Relaxed structures: Fm-3m Pt(110) on P63/mmc AgAlO2(10-10)

3 cells of Pt(110) on 1 of AgAlO2(10-10), with [1-10] along [1-210]; the film is strained by +3.5% and +3.1% in the plane and −2.9% along its normal. The learned potential PET-MAD placed the film on the substrate, for up to three pairs of terminations. DFT then relaxed up to 6 Å on each side of the interface, with the rest of the substrate held and the rest of the film rigid, and the same atoms of each slab alone.

The interface (16 Ag, 16 Al, 32 O and 27 Pt atoms), relaxed in r2SCAN+rVV10:
91
Lattice="2.8692 0 0 0 12.2236 0 0 0 44.8" pbc="T T F"
Ag 0.002 3.053 6.553
O 2.868 0.948 6.735
O 2.867 5.158 6.735
Al 1.434 0.211 7.571
Al 1.434 5.895 7.571
O 2.868 7.041 8.273
Ag 0.001 9.167 8.275
O 2.868 11.29 8.274
Ag 1.435 3.055 9.151
O 1.435 0.957 9.26
O 1.434 5.152 9.26
Al 0 6.134 10.024
Al 2.869 12.2 10.024
O 1.435 7.079 10.839
Ag 1.436 9.167 10.81
O 1.434 11.254 10.84
O 0 0.942 11.681
Ag 0.001 3.056 11.657
O 2.869 5.169 11.681
Al 1.435 0 12.502
Al 1.435 6.112 12.502
O 0 7.065 13.33
Ag 0 9.168 13.33
O 0 11.27 13.33
O 1.435 0.954 14.158
Ag 1.435 3.056 14.158
O 1.435 5.158 14.158
Al 0 0 14.987
Al 0 6.112 14.987
O 1.435 7.065 15.815
Ag 1.435 9.168 15.815
O 1.435 11.27 15.815
O 0 0.954 16.643
Ag 0 3.056 16.643
O 0 5.158 16.643
Al 1.435 0 17.471
Al 1.435 6.112 17.471
O 0 7.065 18.3
Ag 0 9.168 18.3
O 0 11.27 18.3
O 1.435 0.954 19.128
Ag 1.435 3.056 19.128
O 1.435 5.158 19.128
Al 0 0 19.956
Al 0 6.112 19.956
O 1.433 7.066 20.782
Ag 1.433 9.168 20.826
O 1.433 11.27 20.782
O 2.866 0.961 21.609
O 2.866 5.152 21.609
Ag 2.868 3.056 21.764
Al 1.429 0.028 22.407
Al 1.43 6.085 22.407
O 2.862 7.083 23.231
O 2.862 11.254 23.233
Ag 0 9.169 23.401
O 1.426 0.981 24.065
O 1.427 5.133 24.066
Al 2.857 6.133 24.803
Al 2.856 12.205 24.805
Ag 1.511 3.057 24.951
O 1.418 6.876 25.707
O 1.417 11.464 25.709
Ag 1.505 9.166 26.167
Pt 1.315 3.05 27.657
Pt 1.299 6.99 27.808
Pt 1.298 11.334 27.808
Pt 2.703 1.121 28.929
Pt 2.703 4.978 28.929
Pt 2.652 9.161 28.953
Pt 1.085 7.107 30.329
Pt 1.085 11.213 30.329
Pt 1.165 3.049 30.378
Pt 2.543 0.999 31.689
Pt 2.543 5.097 31.689
Pt 2.523 9.16 31.695
Pt 1.142 3.049 33.042
Pt 1.142 7.123 33.042
Pt 1.142 11.198 33.042
Pt 2.58 1.014 34.367
Pt 2.58 5.089 34.367
Pt 2.58 9.163 34.367
Pt 1.148 3.053 35.679
Pt 1.148 7.128 35.679
Pt 1.148 11.202 35.679
Pt 2.589 1.014 37.203
Pt 2.589 5.089 37.203
Pt 2.589 9.163 37.203
Pt 1.158 3.051 38.266
Pt 1.158 7.126 38.266
Pt 1.158 11.2 38.266

The slab of P63/mmc AgAlO2(10-10) alone (16 Ag, 16 Al and 32 O atoms), relaxed in r2SCAN+rVV10:
64
Lattice="2.8692 0 0 0 12.2236 0 0 0 33.6" pbc="T T F"
Ag 0.002 3.053 7.122
O 2.868 0.948 7.304
O 2.867 5.158 7.304
Al 1.434 0.211 8.14
Al 1.434 5.895 8.14
O 2.868 7.041 8.842
Ag 0.001 9.167 8.844
O 2.868 11.29 8.844
Ag 1.435 3.055 9.72
O 1.435 0.957 9.829
O 1.434 5.152 9.829
Al 0 6.134 10.593
Al 2.869 12.2 10.593
O 1.435 7.079 11.408
Ag 1.436 9.167 11.379
O 1.434 11.254 11.409
O 0 0.942 12.25
Ag 0.001 3.056 12.226
O 2.869 5.169 12.25
Al 1.435 0 13.071
Al 1.435 6.112 13.071
O 0 7.065 13.899
Ag 0 9.168 13.899
O 0 11.27 13.899
O 1.435 0.954 14.727
Ag 1.435 3.056 14.727
O 1.435 5.158 14.727
Al 0 0 15.556
Al 0 6.112 15.556
O 1.435 7.065 16.384
Ag 1.435 9.168 16.384
O 1.435 11.27 16.384
O 0 0.954 17.212
Ag 0 3.056 17.212
O 0 5.158 17.212
Al 1.435 0 18.041
Al 1.435 6.112 18.041
O 0 7.065 18.869
Ag 0 9.168 18.869
O 0 11.27 18.869
O 1.435 0.954 19.697
Ag 1.435 3.056 19.697
O 1.435 5.158 19.697
Al 0 0 20.525
Al 0 6.112 20.525
O 1.435 7.054 21.354
Ag 1.435 9.168 21.369
O 1.435 11.282 21.353
O 0.001 0.969 22.196
Ag 0.001 3.056 22.218
O 0.001 5.143 22.196
Al 1.435 0.024 23.006
Al 1.435 6.087 23.006
O 0.001 7.072 23.777
O 0.001 11.263 23.777
Ag 0.001 9.167 23.874
O 1.436 0.936 24.76
Ag 1.436 3.055 24.759
O 1.436 5.174 24.76
Al 0.001 6.326 25.455
Al 0.001 12.007 25.455
O 1.436 7.065 26.293
O 1.436 11.268 26.293
Ag 1.437 9.167 26.457

The strained slab of Fm-3m Pt(110) alone (27 Pt atoms), relaxed in r2SCAN+rVV10:
27
Lattice="2.8692 0 0 0 12.2236 0 0 0 24" pbc="T T F"
Pt 1.612 3.042 6.822
Pt 1.612 7.117 6.822
Pt 1.612 11.191 6.822
Pt 0.114 1.005 7.79
Pt 0.114 5.08 7.79
Pt 0.114 9.154 7.79
Pt 1.085 3.042 9.377
Pt 1.085 7.116 9.377
Pt 1.085 11.191 9.377
Pt 2.48 1.004 10.598
Pt 2.48 5.079 10.598
Pt 2.481 9.153 10.598
Pt 1.071 3.043 11.998
Pt 1.071 7.117 11.998
Pt 1.071 11.192 11.998
Pt 2.51 1.008 13.323
Pt 2.51 5.082 13.323
Pt 2.51 9.157 13.323
Pt 1.077 3.047 14.635
Pt 1.077 7.122 14.635
Pt 1.077 11.196 14.635
Pt 2.518 1.008 16.159
Pt 2.518 5.083 16.159
Pt 2.518 9.157 16.159
Pt 1.088 3.045 17.221
Pt 1.088 7.12 17.221
Pt 1.088 11.194 17.221
